Relaxed crystal structures

MgIn2Po4 (I-42m), relaxed in r2SCAN+rVV10:
{"group": "I-42m", "cell": {"a": 6.421, "c": 12.788}, "sites": [["Mg", "2a", 0, 0, 0], ["In", "4d", 0, 0.5, 0.25], ["Po", "8i", 0.2214, 0.2214, 0.3905]]}

ZnIn2At4 (P21), relaxed in r2SCAN+rVV10:
{"group": "P2_1", "cell": {"a": 7.879, "b": 8.18, "c": 9.132, "beta": 106.93}, "sites": [["Zn", "2a", 0.2815, 0.25, 0.1951], ["In", "2a", 0.2657, 0.6761, 0.4422], ["In", "2a", 0.2555, 0.6944, 0.9389], ["At", "2a", 0.0857, 0.2827, 0.8998], ["At", "2a", 0.0852, 0.2755, 0.3938], ["At", "2a", 0.4724, 0.9702, 0.2455], ["At", "2a", 0.539, 0.4841, 0.2645]]}

BeIn2At4 (P21), relaxed in r2SCAN+rVV10:
{"group": "P2_1", "cell": {"a": 7.533, "b": 7.979, "c": 9.526, "beta": 108.57}, "sites": [["Be", "2a", 0.2958, 0.25, 0.2068], ["In", "2a", 0.2403, 0.6875, 0.4266], ["In", "2a", 0.2738, 0.7051, 0.952], ["At", "2a", 0.1154, 0.2733, 0.9345], ["At", "2a", 0.0884, 0.2641, 0.3691], ["At", "2a", 0.4849, 0.9849, 0.2608], ["At", "2a", 0.5334, 0.4842, 0.2769]]}

BeIn2At4 (Fd-3m), relaxed in r2SCAN+rVV10:
{"group": "Fd-3m", "origin": 2, "cell": {"a": 13.144}, "sites": [["Be", "8a", 0.125, 0.125, 0.125], ["In", "16d", 0.5, 0.5, 0.5], ["At", "32e", 0.2358, 0.2358, 0.2358]]}

BeIn2At4 (Fddd), relaxed in r2SCAN+rVV10:
{"group": "Fddd", "origin": 2, "cell": {"a": 9.247, "b": 19.216, "c": 13.415}, "sites": [["Be", "8a", 0.125, 0.125, 0.125], ["In", "16g", 0.125, 0.125, 0.443], ["At", "32h", 0.9736, 0.0497, 0.2368]]}
